Relaxed structures from a DFT study of the asymmetric 48.9° grain boundary (1 -4 0)/(-10 -2 7) (Σ51) in fluorite CoSi2

They can include metastable forms and reference structures, such as a clean host or a free molecule. Learned potentials proposed many of the starting structures, and made any amorphous part.

A form of the boundary (149 Co and 298 Si atoms), relaxed in r2SCAN:
447
Lattice="13.552 0 0.0001 4.1699 12.8946 0.0084 1.6524 6.1552 32.5184" pbc="T T T"
Si 9.649 5.354 0.005
Si 6.505 9.697 0.012
Si 4.944 11.834 0.011
Co 5.48 3.949 0.281
Co 15.884 8.299 0.327
Co 12.763 12.58 0.349
Si 2.88 0.443 0.644
Si 1.325 2.58 0.645
Si 13.307 4.734 0.646
Si 11.726 6.897 0.661
Si 10.154 9.064 0.674
Si 8.597 11.21 0.681
Co 9.129 3.305 0.946
Co 5.981 7.663 0.949
Co 16.399 11.943 0.972
Si 4.973 1.939 1.282
Si 3.403 4.077 1.26
Si 15.357 6.268 1.264
Si 13.808 8.438 1.324
Si 10.673 12.703 1.306
Si 12.248 10.567 1.351
Co 12.779 2.698 1.605
Co 9.64 7.023 1.6
Co 6.497 11.332 1.634
Si 5.46 5.625 1.85
Si 7.039 3.422 1.885
Si 3.898 7.799 1.925
Si 8.613 1.307 1.97
Si 15.871 9.931 1.955
Si 14.324 12.068 1.98
Co 2.903 2.072 2.273
Co 13.293 6.406 2.258
Co 10.156 10.685 2.314
Si 10.685 2.801 2.548
Si 9.139 4.977 2.527
Si 7.555 7.163 2.543
Si 12.243 0.683 2.572
Si 5.954 9.309 2.555
Si 4.407 11.447 2.598
Co 3.382 5.752 2.836
Co 6.504 1.444 2.951
Co 13.802 10.048 2.99
Si 0.798 2.195 3.198
Si 12.798 4.369 3.164
Si 11.194 6.492 3.219
Si 9.629 8.648 3.24
Si 6.499 12.964 3.24
Si 8.061 10.849 3.261
Co 7.03 5.086 3.437
Co 10.194 0.8 3.645
Co 3.87 9.426 3.579
Si 2.906 3.728 3.836
Si 14.862 5.898 3.842
Si 4.432 1.642 3.945
Si 13.28 8.007 3.907
Si 11.699 10.135 3.943
Si 10.173 12.307 3.924
Co 10.702 4.444 4.147
Co 7.509 8.823 4.179
Co 4.387 13.089 4.224
Si 4.974 5.239 4.347
Si 3.35 7.383 4.444
Si 8.087 0.92 4.501
Si 6.52 3.11 4.531
Si 15.354 9.556 4.601
Si 13.849 11.668 4.616
Co 14.388 3.86 4.761
Co 11.169 8.065 4.906
Co 8.06 12.507 4.886
Si 8.604 4.535 5.001
Si 6.939 6.762 4.988
Si 5.45 8.915 5.125
Si 10.237 2.465 5.182
Si 3.875 11.061 5.189
Si 15.92 13.22 5.254
Co 4.425 3.411 5.605
Si 12.31 3.94 5.602
Co 14.854 7.467 5.559
Co 11.774 11.764 5.605
Si 13.814 1.859 5.761
Si 9.068 8.369 5.774
Si 5.955 12.61 5.798
Si 7.5 10.447 5.854
Si 10.71 5.994 5.976
Co 4.84 6.699 6.077
Co 8.149 2.596 6.166
Si 2.317 3.388 6.411
Si 12.712 7.449 6.43
Co 15.391 11.224 6.357
Si 9.617 11.958 6.448
Si 3.826 1.289 6.484
Si 14.331 5.402 6.53
Co 8.5 6.227 6.455
Si 11.187 9.699 6.542
Co 5.366 10.568 6.858
Si 11.534 13.512 6.882
Co 11.953 2.245 7.123
Si 6.047 2.878 7.12
Si 2.918 7.341 7.107
Si 14.746 9.159 7.086
Si 13.188 11.121 7.327
Co 1.714 1.511 7.407
Si 4.442 4.816 7.411
Co 12.26 5.098 7.449
Si 6.532 6.278 7.51
Si 5.074 8.392 7.489
Co 9.121 9.985 7.529
Si 9.805 1.945 7.619
Si 8.259 4.325 7.81
Si 15.64 12.951 7.768
Co 9.635 13.81 8.043
Si 8.622 7.721 8.119
Si 3.263 10.157 8.054
Co 12.753 8.933 8.181
Si 6.043 12.346 8.233
Co 9.855 5.853 8.462
Co 7.858 2.021 8.623
Si 8.365 12.041 8.613
Si 10.741 3.834 8.711
Si 12.998 6.74 8.761
Co 14.365 4.97 9.068
Si 5.666 10.029 9.09
Si 12.969 3.121 9.173
Co 6.289 4.239 9.158
Si 2.306 6.58 9.167
Si 1.898 2.863 9.292
Co 6.515 7.814 9.277
Si 10.693 9.564 9.254
Si 11.232 12.871 9.303
Si 13.753 12.934 9.395
Co 3.585 4.537 9.539
Si 8.042 9.658 9.461
Si 4.6 2.477 9.593
Co 12.458 11.107 9.563
Co 4.606 13.909 9.555
Si 5.181 6.143 9.769
Si 7.909 5.904 9.889
Si 16.464 12.342 9.929
Co 11.55 7.549 10.204
Si 13.318 9.069 10.295
Co 3.809 10.29 10.367
Si 5.352 11.986 10.519
Si 6.923 2.284 10.619
Si 10.339 5.612 10.571
Si 15.935 8.594 10.647
Co 9.476 13.397 10.568
Si 12.844 5.301 10.816
Co 11.329 3.576 10.884
Si 4.966 8.358 11.025
Si 8.177 11.595 11
Si 13.835 14.928 10.956
Co 3.462 6.592 11.12
Si 1.815 4.935 11.165
Si 10.791 11.375 11.226
Co 9.301 9.622 11.307
Si 16.573 14.504 11.315
Co 2.999 2.912 11.442
Co 14.858 12.919 11.409
Si 7.621 7.996 11.458
Si 4.437 4.643 11.73
Si 13.367 11.163 11.678
Si 5.538 14.207 11.73
Si 7.073 4.411 12.025
Co 8.642 6.005 12.017
Si 10.182 7.691 12.027
Si 15.891 10.885 12.063
Co 14.395 9.132 12.204
Si 12.784 7.471 12.277
Si 8.065 13.864 12.323
Co 6.53 12.146 12.377
Co 8.053 2.416 12.534
Si 9.728 4.05 12.537
Si 4.919 10.486 12.516
Si 10.671 13.578 12.655
Co 13.886 5.472 12.79
Si 15.446 7.158 12.762
Si 12.325 3.765 12.948
Co 6.039 8.55 13.006
Si 7.639 10.162 12.973
Si 13.331 13.355 13.119
Si 4.475 6.869 13.185
Co 11.784 11.646 13.238
Si 1.401 3.463 13.271
Si 10.26 9.912 13.4
Co 17.571 14.683 13.391
Si 15.934 13.05 13.513
Co 5.506 4.841 13.632
Si 7.069 6.555 13.603
Si 3.927 3.147 13.733
Si 12.813 9.643 13.815
Co 11.286 7.914 13.956
Si 4.986 12.701 14.001
Si 9.696 6.234 14.072
Co 16.945 11.045 14.081
Si 6.549 2.875 14.238
Si 15.431 9.334 14.247
Co 9.143 14.087 14.294
Si 12.322 5.937 14.445
Si 7.586 12.389 14.434
Co 10.759 4.256 14.557
Si 4.465 9.056 14.649
Si 13.317 15.499 14.615
Co 2.93 7.353 14.783
Si 14.909 5.669 14.861
Si 10.208 12.119 14.853
Co 8.661 10.422 14.959
Si 7.083 8.731 15.084
Si 15.995 15.179 15.062
Co 14.385 13.535 15.161
Co 2.391 3.676 15.346
Si 3.96 5.355 15.3
Si 12.835 11.829 15.281
Si 9.678 8.433 15.521
Si 4.979 14.897 15.506
Co 8.106 6.746 15.633
Si 6.547 5.058 15.718
Si 15.4 11.541 15.704
Co 13.863 9.836 15.838
Si 7.582 14.592 15.921
Si 12.315 8.149 15.978
Co 6.021 12.915 16.03
Si 4.463 11.224 16.127
Si 9.174 4.766 16.169
Co 7.602 3.088 16.257
Si 10.2 14.305 16.346
Si 14.911 7.847 16.387
Co 13.353 6.156 16.484
Si 7.06 10.922 16.536
Si 11.792 4.479 16.594
Co 5.512 9.235 16.676
Si 3.974 7.53 16.81
Si 12.828 14.013 16.797
Co 11.268 12.325 16.882
Si 14.395 4.174 17.009
Si 9.696 10.638 16.993
Si 6.539 7.242 17.234
Si 15.415 13.716 17.214
Co 16.983 15.395 17.169
Co 4.99 5.536 17.354
Si 12.291 10.34 17.43
Si 3.379 3.892 17.452
Co 10.713 8.649 17.555
Si 9.167 6.952 17.662
Co 16.445 11.718 17.731
Si 4.465 13.402 17.653
Si 6.058 3.572 17.899
Si 14.909 10.015 17.865
Co 8.615 14.815 17.958
Si 11.789 6.682 18.08
Si 7.053 13.134 18.069
Co 10.232 4.984 18.22
Si 3.944 9.737 18.267
Si 12.825 16.196 18.276
Co 2.429 8.026 18.434
Si 9.679 12.837 18.443
Si 14.389 6.37 18.514
Co 8.089 11.157 18.558
Si 6.561 9.428 18.699
Si 15.447 15.924 18.781
Si 12.305 12.516 18.911
Co 13.869 14.23 18.882
Si 3.44 6.021 19.001
Co 1.804 4.388 19.124
Si 9.115 9.159 19.114
Si 17.974 15.608 19.243
Co 7.591 7.425 19.276
Si 14.9 12.202 19.329
Si 6.044 5.716 19.396
Si 11.735 8.909 19.542
Co 13.336 10.521 19.508
Si 7.049 15.306 19.567
Co 5.489 13.599 19.724
Si 3.928 11.913 19.752
Si 8.703 5.493 19.859
Si 14.455 8.585 19.999
Si 9.646 15.021 19.978
Co 11.322 16.655 19.981
Co 12.844 6.925 20.137
Si 11.31 5.207 20.192
Si 6.59 11.6 20.237
Co 4.98 9.939 20.31
Si 3.484 8.186 20.452
Si 9.192 11.38 20.488
Co 10.732 13.066 20.497
Si 12.302 14.66 20.49
Si 13.837 4.864 20.785
Si 6.007 7.908 20.836
Si 14.938 14.428 20.785
Co 4.517 6.152 21.105
Si 11.754 11.075 21.056
Co 16.376 16.159 21.072
Si 2.802 4.567 21.199
Co 10.073 9.449 21.208
Si 8.584 7.696 21.289
Si 17.56 14.136 21.349
Co 15.913 12.479 21.395
Si 11.197 7.476 21.515
Si 14.409 10.713 21.49
Si 5.54 4.143 21.559
Co 8.046 15.495 21.63
Si 6.531 13.77 21.698
Co 9.898 5.674 21.947
Si 3.44 10.477 21.867
Si 9.036 13.459 21.944
Si 12.451 16.787 21.895
Si 14.023 7.085 21.996
Co 15.566 8.781 22.147
Si 6.056 10.002 22.22
Co 7.824 11.522 22.31
Si 2.911 6.729 22.585
Si 11.466 13.167 22.625
Si 14.193 12.928 22.745
Si 14.775 16.594 22.922
Co 14.768 5.162 22.96
Co 6.916 7.964 22.951
Co 15.79 14.534 22.975
Si 5.621 6.137 23.119
Si 11.333 9.413 23.053
Si 8.142 6.2 23.211
Co 12.859 11.257 23.238
Si 17.476 16.208 23.223
Si 8.682 9.507 23.261
Si 17.068 12.491 23.347
Si 6.405 15.95 23.341
Si 13.709 9.042 23.424
Co 5.01 14.101 23.446
Co 13.085 14.832 23.357
Si 6.377 12.331 23.753
Si 8.634 15.237 23.803
Si 11.01 7.03 23.901
Co 11.517 17.05 23.891
Co 9.519 13.218 24.052
Si 13.331 6.725 24.281
Co 6.621 10.138 24.334
Si 10.752 11.35 24.395
Co 9.74 5.261 24.472
Si 16.112 8.914 24.461
Si 3.734 6.12 24.747
Si 11.116 14.746 24.705
Si 9.569 17.126 24.895
Co 10.254 9.086 24.985
Si 14.301 10.679 25.025
Si 12.843 12.793 25.004
Co 7.114 13.973 25.065
Si 14.933 14.255 25.103
Co 17.66 17.56 25.108
Si 6.186 7.95 25.188
Si 4.628 9.912 25.428
Si 16.456 11.73 25.407
Si 13.328 16.193 25.394
Co 7.422 16.826 25.391
Si 7.84 5.559 25.633
Co 14.009 8.503 25.657
Si 8.187 9.372 25.972
Si 5.044 13.669 25.984
Si 15.548 17.782 26.03
Si 9.758 7.113 26.066
Si 6.662 11.622 26.084
Co 10.875 12.844 26.059
Si 17.058 15.683 26.103
Co 3.983 7.847 26.157
Co 11.226 16.475 26.349
Co 14.534 12.372 26.438
Si 8.665 13.077 26.539
Si 13.419 6.461 26.716
Si 11.875 8.624 26.66
Si 10.307 10.702 26.741
Si 5.561 17.212 26.753
Co 7.601 7.307 26.909
Si 7.064 15.131 26.912
Co 14.949 15.66 26.91
Co 4.52 11.604 26.955
Si 3.454 5.851 27.26
Si 15.499 8.01 27.325
Si 9.138 16.606 27.332
Si 13.924 10.156 27.389
Si 12.436 12.309 27.526
Si 10.77 14.536 27.514
Co 11.315 6.564 27.629
Co 8.206 11.006 27.609
Co 4.986 15.211 27.753
Si 5.526 7.403 27.899
Si 4.021 9.515 27.913
Si 12.855 15.961 27.983
Si 11.287 18.151 28.013
Si 16.025 11.688 28.07
Si 14.4 13.832 28.167
Co 14.987 5.982 28.29
Co 11.866 10.248 28.335
Co 8.672 14.627 28.367
Si 9.201 6.764 28.59
Si 7.676 8.936 28.571
Si 6.095 11.064 28.607
Si 14.942 17.429 28.57
Si 4.513 13.173 28.672
Si 16.468 15.343 28.678
Co 15.505 9.645 28.935
Co 9.18 18.271 28.869
Co 12.344 13.985 29.077
Si 12.876 6.107 29.274
Si 11.313 8.222 29.253
Si 9.746 10.423 29.274
Si 8.181 12.579 29.296
Si 18.577 16.876 29.317
Si 6.577 14.702 29.351
Co 5.572 9.023 29.525
Co 12.871 17.627 29.563
Co 15.992 13.319 29.678
Si 14.967 7.624 29.916
Si 7.131 18.388 29.942
Si 13.42 9.762 29.96
Si 11.819 11.908 29.972
Si 10.235 14.094 29.988
Si 8.69 16.27 29.967
Co 9.219 8.386 30.2
Co 16.472 16.999 30.242
Co 6.081 12.665 30.257
Si 5.051 7.003 30.535
Si 10.762 17.764 30.545
Si 3.504 9.14 30.559
Si 15.477 11.272 30.59
Si 12.336 15.649 30.63
Si 13.915 13.446 30.665
Co 12.877 7.739 30.88
Co 9.734 12.048 30.915
Co 6.595 16.373 30.91
Si 8.702 6.368 31.208
Si 7.126 8.504 31.163
Si 5.566 10.633 31.191
Si 4.017 12.803 31.25
Si 14.402 17.132 31.232
Si 15.972 14.994 31.255
Co 2.975 7.128 31.543
Co 13.394 11.408 31.566
Co 10.245 15.766 31.568
Si 10.777 7.861 31.833
Si 9.221 10.007 31.841
Si 7.648 12.174 31.853
Si 6.068 14.337 31.868
Si 18.05 16.491 31.87
Si 16.495 18.628 31.871
Co 6.611 6.491 32.166
Co 3.49 10.772 32.188
Co 13.894 15.122 32.233
Si 14.431 7.237 32.503
Si 12.87 9.374 32.503
Si 9.725 13.717 32.509

A form of the boundary (152 Co and 304 Si atoms), relaxed in r2SCAN:
456
Lattice="13.552 0 -0.0008 4.1699 12.8946 0.0016 -0.5353 -4.5579 33.1335" pbc="T T T"
Co 0 0 0
Co 10.426 4.311 0.02
Si 7.826 0.759 0.343
Si 4.673 5.074 0.343
Si 3.124 7.195 0.309
Si 15.107 9.333 0.282
Si 13.549 11.484 0.29
Si 6.251 2.935 0.363
Co 10.961 7.938 0.641
Co 7.809 12.266 0.622
Co 14.079 3.68 0.67
Si 5.205 8.692 0.937
Si 3.637 10.868 0.93
Si 11.475 0.135 0.981
Si 9.901 2.284 0.996
Si 8.33 4.435 0.985
Si 6.76 6.576 0.989
Co 11.464 11.605 1.244
Co 4.172 3.059 1.34
Co 14.605 7.332 1.321
Si 13.532 1.652 1.618
Si 11.986 3.787 1.638
Si 10.426 5.928 1.634
Si 8.859 8.05 1.574
Si 7.29 10.241 1.562
Si 5.736 12.409 1.593
Co 15.108 10.98 1.893
Co 7.818 2.411 1.965
Co 4.657 6.697 1.976
Si 3.626 1.017 2.243
Si 12.515 7.436 2.243
Si 10.972 9.595 2.217
Si 9.383 11.748 2.206
Si 2.084 3.207 2.316
Si 14.086 5.301 2.29
Co 5.209 10.363 2.516
Co 11.451 1.777 2.629
Co 8.322 6.057 2.621
Si 13.016 11.098 2.841
Si 7.282 0.362 2.858
Si 14.607 8.988 2.901
Si 5.735 2.551 2.955
Si 4.182 4.668 2.987
Si 2.597 6.88 2.951
Co 8.869 9.716 3.144
Co 1.537 1.157 3.228
Co 11.99 5.392 3.278
Si 10.946 -0.27 3.484
Si 4.651 8.378 3.523
Si 16.685 10.518 3.481
Si 9.357 1.899 3.597
Si 7.82 4.018 3.59
Si 6.234 6.196 3.566
Co 5.202 0.479 3.83
Co 12.519 9.083 3.884
Co 2.082 4.862 3.987
Si 6.788 9.865 4.089
Si 5.221 12.008 4.095
Si 13.018 1.275 4.231
Si 9.885 5.496 4.172
Si 8.328 7.739 4.172
Si 11.435 3.371 4.281
Co 8.824 -0.17 4.466
Co 5.784 4.166 4.658
Co 16.154 8.61 4.674
Si 10.358 9.215 4.727
Si 3.127 0.655 4.809
Si 1.527 2.768 4.843
Si 12.03 7.028 4.761
Si 8.904 11.341 4.773
Si 13.545 4.901 4.872
Co 6.209 7.924 5.156
Co 16.677 12.097 5.157
Co 9.325 3.489 5.331
Si 6.717 -0.079 5.461
Si 5.204 2.069 5.458
Si 15.678 6.538 5.505
Si 14.089 8.589 5.451
Si 12.496 10.789 5.5
Si 3.651 4.369 5.601
Co 6.815 11.445 5.728
Co 9.928 7.174 5.829
Si 10.42 -0.597 5.934
Co 12.998 2.867 5.983
Si 5.801 5.872 6.105
Si 4.205 7.971 6.107
Si 8.773 1.391 6.165
Co 11.97 8.723 6.333
Co 3.112 2.314 6.4
Si 7.191 3.455 6.375
Si 16.153 10.169 6.357
Co 10.43 10.747 6.436
Si 9.081 5.263 6.599
Si 4.799 11.735 6.554
Co 13.589 6.767 6.71
Si 7.775 7.342 6.655
Si 12.545 0.829 6.812
Si 6.205 9.464 6.93
Si 10.808 2.789 6.991
Si 11.496 6.192 7.068
Co 6.647 1.319 7.238
Si 8.281 10.764 7.191
Si 2.704 0.243 7.287
Co 3.836 6.147 7.287
Si 13.054 4.483 7.427
Si 1.147 2.272 7.58
Si 9.951 8.873 7.592
Si 15.199 5.663 7.709
Co 10.342 0.654 7.837
Si 14.145 11.121 7.941
Si 4.823 2.415 8.033
Si 7.052 -0.829 8.102
Co 3.193 3.961 8.18
Co 0.704 0.106 8.448
Si 5.374 4.988 8.496
Co 9.933 6.696 8.489
Si 12.097 8.029 8.464
Co 7.848 8.62 8.479
Si 4.58 10.537 8.598
Si 4.72 0.111 8.746
Co 15.922 9.938 8.699
Si 12.066 -0.574 8.798
Co 6.923 3.274 8.769
Si 8.161 1.263 8.926
Si 8.6 4.815 8.881
Si 3.544 7.869 8.935
Si 14.572 7.903 8.913
Co 9.524 10.794 8.974
Co 9.788 2.895 9.201
Si 11.154 4.656 9.15
Co 8.845 -0.805 9.647
Si 6.127 7.383 9.6
Si 14.024 4.335 9.659
Co 2.275 6.055 9.703
Co 1.357 2.263 9.947
Si 7.488 10.381 9.918
Si 10.487 0.886 10.023
Si 11.581 10.317 10.031
Si 8.502 6.999 10.204
Si 2.925 3.901 10.303
Co 6.877 5.307 10.262
Si 14.317 10.137 10.387
Si 2.524 0.322 10.469
Si 13.501 0.499 10.488
Co 12.835 8.393 10.469
Si 11.168 6.754 10.606
Co 5.418 11.332 10.572
Si 5.512 3.552 10.661
Co 6.596 1.598 10.841
Si 16.981 9.807 10.802
Si 8.162 3.287 10.859
Si 5.023 -0.071 11.104
Co 12.314 4.805 11.091
Si 13.969 6.46 11.093
Co 4.41 7.718 11.168
Si 10.785 3.046 11.29
Si 7.494 -0.45 11.517
Si 5.931 9.348 11.488
Co 9.978 10.765 11.578
Si 13.318 2.757 11.659
Co 11.786 0.973 11.812
Si 2.974 6.017 11.792
Si 10.103 -0.689 11.887
Si 8.512 9.117 11.9
Si 5.48 5.756 12.004
Si 11.218 8.842 12.13
Si 2.328 2.339 12.152
Co 3.967 3.981 12.209
Co 9.567 7.185 12.189
Si 8.046 5.452 12.343
Si 12.868 -1.013 12.365
Co 15.419 10.276 12.399
Co 3.413 0.373 12.63
Si 5.022 2.005 12.616
Si 13.844 8.568 12.573
Si 1.85 -1.303 12.845
Si 10.702 5.219 12.753
Co 9.16 3.494 12.856
Si 7.584 1.787 12.958
Si 16.433 8.282 12.984
Si 13.299 4.913 13.214
Co 14.889 6.582 13.195
Si 4.372 -1.624 13.31
Si 10.164 1.488 13.429
Co 8.57 -0.225 13.489
Si 5.412 7.875 13.48
Co 6.949 9.559 13.461
Si 11.144 10.994 13.618
Co 14.311 2.881 13.714
Si 2.334 4.551 13.75
Si 12.762 1.198 13.893
Si 8.08 7.618 13.95
Co 6.525 5.956 13.996
Si 13.822 10.714 14.057
Si 4.994 4.261 14.202
Co 12.244 9.043 14.153
Si 1.833 0.895 14.277
Si 10.663 7.363 14.267
Co 0.274 -0.791 14.4
Si 7.586 3.963 14.506
Si 16.406 10.426 14.509
Co 6.036 2.259 14.618
Si 4.444 0.59 14.732
Co 11.702 5.382 14.812
Si 13.275 7.066 14.757
Si 10.158 3.683 14.939
Co 3.885 8.433 15.049
Si 5.425 10.132 15.033
Si 7.039 0.272 15.145
Si 15.897 6.743 15.242
Co 5.462 -1.392 15.279
Si 12.745 3.39 15.338
Si 8.086 9.811 15.445
Co 11.182 1.688 15.468
Si 9.616 0.006 15.555
Si 4.95 6.453 15.638
Si 1.817 3.074 15.791
Co 3.396 4.762 15.763
Si 10.691 9.527 15.809
Co 9.139 7.836 15.948
Si 12.254 -0.287 16.009
Co 10.676 -1.973 16.101
Si 7.559 6.153 16.05
Si 13.282 9.233 16.219
Co 2.876 1.093 16.311
Si 4.45 2.765 16.259
Si 1.309 -0.588 16.461
Si 10.15 5.854 16.457
Co 8.592 4.171 16.567
Si 7.037 2.483 16.678
Si 15.878 8.925 16.673
Co 14.31 7.243 16.824
Si 3.905 -0.896 16.915
Si 12.736 5.572 16.876
Co 6.51 10.31 17.034
Si 9.627 2.183 17.084
Si 4.933 8.623 17.126
Co 8.047 0.501 17.186
Si 6.495 -1.191 17.325
Si 15.37 5.263 17.344
Co 13.79 3.575 17.371
Si 12.237 1.884 17.496
Si 7.57 8.331 17.579
Si 9.101 -1.475 17.689
Co 6.004 6.648 17.666
Si 4.441 4.947 17.796
Si 1.29 1.594 17.892
Co 11.725 9.728 17.855
Si 10.148 8.065 17.99
Si 11.762 -1.795 18.101
Co 13.301 -0.097 18.085
Si 7.029 4.654 18.195
Co 5.484 2.955 18.322
Si 3.912 1.271 18.377
Si 12.743 7.747 18.403
Co 11.151 6.078 18.517
Si 0.781 -2.089 18.625
Si 9.601 4.374 18.629
Co 16.912 9.128 18.735
Si 6.523 0.974 18.868
Si 12.192 4.075 18.933
Si 15.353 7.441 18.858
Co 4.943 -0.707 18.981
Si 3.364 -2.377 19.077
Co 10.662 2.381 19.138
Si 9.107 0.718 19.185
Si 4.425 7.139 19.241
Si 14.853 3.786 19.384
Co 2.876 5.456 19.42
Si 6.042 -2.657 19.516
Co 8.616 8.562 19.645
Co 10.238 -1.222 19.673
Si 11.775 0.462 19.654
Si 7.022 6.849 19.706
Si 12.814 9.961 19.824
Co 2.298 1.754 19.94
Si 3.888 3.424 19.921
Si 0.754 0.055 20.151
Si 9.603 6.549 20.176
Co 8.026 4.842 20.278
Si 15.336 9.64 20.289
Si 6.485 3.118 20.381
Si 12.165 6.332 20.519
Co 13.774 7.964 20.505
Si 3.343 -0.231 20.561
Co 1.767 -1.939 20.736
Si 9.141 2.885 20.791
Si 4.319 9.35 20.77
Co 7.619 1.151 20.946
Co 13.22 4.355 20.925
Si 5.969 -0.506 21.004
Si 14.859 5.998 20.983
Si 11.707 2.581 21.13
Si 8.674 -0.781 21.235
Si 7.083 9.025 21.247
Si 14.213 2.32 21.342
Co 5.401 7.363 21.323
Si 3.868 5.58 21.475
Co 7.209 -2.428 21.557
Si 11.256 -1.011 21.646
Si 9.693 8.787 21.617
Si 6.402 5.29 21.845
Co 12.776 0.619 21.966
Si 3.218 1.877 22.041
Co 4.873 3.532 22.043
Si 12.164 8.408 22.031
Si 0.206 -1.47 22.332
Si 9.025 5.05 22.276
Co 10.59 6.738 22.294
Si 6.019 1.582 22.528
Si 11.675 4.785 22.474
Co 11.769 -2.995 22.563
Si 3.685 7.838 22.646
Si 2.869 -1.8 22.748
Co 4.352 -0.057 22.665
Si 14.663 8.015 22.665
Si 14.261 4.436 22.831
Si 8.684 1.337 22.931
Co 10.31 3.03 22.872
Si 5.605 -1.981 23.103
Si 6.7 7.45 23.111
Si 9.699 -2.045 23.216
Co 15.83 6.074 23.187
Co 14.912 2.282 23.432
Si 11.06 0.953 23.534
Si 3.162 4.002 23.476
Co 8.342 9.142 23.488
Co 7.399 5.442 23.933
Si 6.033 3.681 23.984
Co 7.663 -2.457 24.161
Si 2.614 0.433 24.222
Si 13.642 0.467 24.199
Si 9.025 7.073 24.209
Si 8.587 3.522 24.254
Si 5.121 8.911 24.336
Co 1.265 -1.601 24.435
Co 10.263 5.063 24.365
Si 12.466 8.226 24.388
Si 12.606 -2.2 24.536
Co 7.254 1.641 24.646
Si 11.813 3.349 24.638
Co 9.338 -0.283 24.655
Si 5.089 0.307 24.671
Co 16.483 8.23 24.686
Co 13.994 4.375 24.955
Si 10.135 9.165 25.032
Si 12.363 5.922 25.102
Si 3.042 -2.784 25.193
Co 6.844 7.683 25.297
Si 1.987 2.673 25.426
Si 7.236 -0.537 25.542
Si 16.04 6.065 25.554
Si 4.133 3.854 25.707
Co 13.351 2.19 25.847
Si 14.483 8.094 25.847
Si 8.906 -2.428 25.943
Co 10.539 7.018 25.897
Si 5.691 2.145 26.066
Si 6.379 5.548 26.144
Si 10.981 -1.127 26.204
Si 4.642 7.508 26.322
Co 3.598 1.57 26.425
Si 9.412 0.995 26.479
Si 8.105 3.074 26.535
Si 12.387 -3.398 26.581
Co 6.757 -2.41 26.699
Co 14.074 6.022 26.735
Si 1.034 -1.832 26.777
Co 5.217 -0.386 26.801
Si 9.996 4.882 26.76
Si 12.981 0.365 27.027
Si 11.385 2.465 27.029
Si 8.413 6.945 26.969
Co 4.188 5.47 27.152
Si 6.766 8.934 27.201
Co 7.258 1.163 27.305
Co 10.372 -3.108 27.406
Si 13.536 3.967 27.534
Si 4.69 -2.452 27.635
Si 1.509 1.799 27.63
Si 3.098 -0.253 27.684
Si 11.982 6.268 27.677
Si 10.47 8.416 27.673
Co 7.862 4.848 27.803
Co 0.509 -3.761 27.977
Co 10.978 0.413 27.979
Si 3.642 3.436 28.262
Si 15.66 5.569 28.291
Si 14.06 7.682 28.325
Si 8.283 -3.004 28.362
Si 6.829 -0.878 28.407
Si 5.157 1.309 28.373
Co 1.032 -0.273 28.46
Co 11.403 4.171 28.476
Co 8.363 8.507 28.668
Si 5.752 4.966 28.854
Si 4.169 7.062 28.904
Si 11.966 -3.672 29.04
Si 10.399 -1.528 29.045
Si 8.858 0.598 28.963
Si 7.301 2.84 28.963
Co 15.105 3.474 29.147
Co 4.667 -0.747 29.25
Co 11.985 7.858 29.304
Si 9.366 4.318 29.545
Si 7.829 6.437 29.538
Si 12.535 -0.041 29.612
Si 10.953 2.141 29.568
Si 0.501 -2.181 29.654
Si 6.241 8.606 29.65
Co 5.197 2.945 29.856
Co 15.649 7.18 29.906
Co 8.318 -1.379 29.99
Si 13.004 3.669 30.148
Si 2.579 -0.651 30.233
Si 14.59 1.457 30.184
Si 11.452 5.785 30.179
Si 4.171 -2.761 30.293
Si 9.904 7.974 30.277
Co 8.865 2.279 30.513
Co 5.735 6.56 30.505
Co 11.978 -2.026 30.618
Si 3.1 3.036 30.845
Si 15.102 5.13 30.818
Si 7.804 -3.412 30.928
Si 6.214 -1.259 30.917
Si 4.672 0.901 30.892
Si 13.561 7.32 30.891
Co 2.078 -2.643 31.241
Co 12.53 1.64 31.158
Co 9.368 5.926 31.169
Si 11.451 -4.072 31.541
Si 6.76 2.409 31.5
Si 5.2 4.549 31.496
Si 3.654 6.685 31.517
Si 9.897 -1.904 31.572
Si 8.328 0.287 31.56
Co 2.581 1.005 31.813
Co 13.014 5.278 31.795
Co 5.723 -3.269 31.89
Si 10.427 1.76 32.145
Si 8.856 3.902 32.149
Si 7.285 6.053 32.139
Si 13.55 -2.531 32.205
Si 11.982 -0.356 32.198
Si 5.712 8.202 32.153
Co 9.378 -3.929 32.513
Co 6.226 0.399 32.494
Co 3.107 4.656 32.464
Si 3.638 -3.147 32.844
Si 14.063 1.142 32.826
Si 12.513 3.263 32.791
Si 10.936 5.401 32.772
Si 9.36 7.577 32.791
Si 2.08 -0.996 32.852
Co 6.76 4.025 33.114
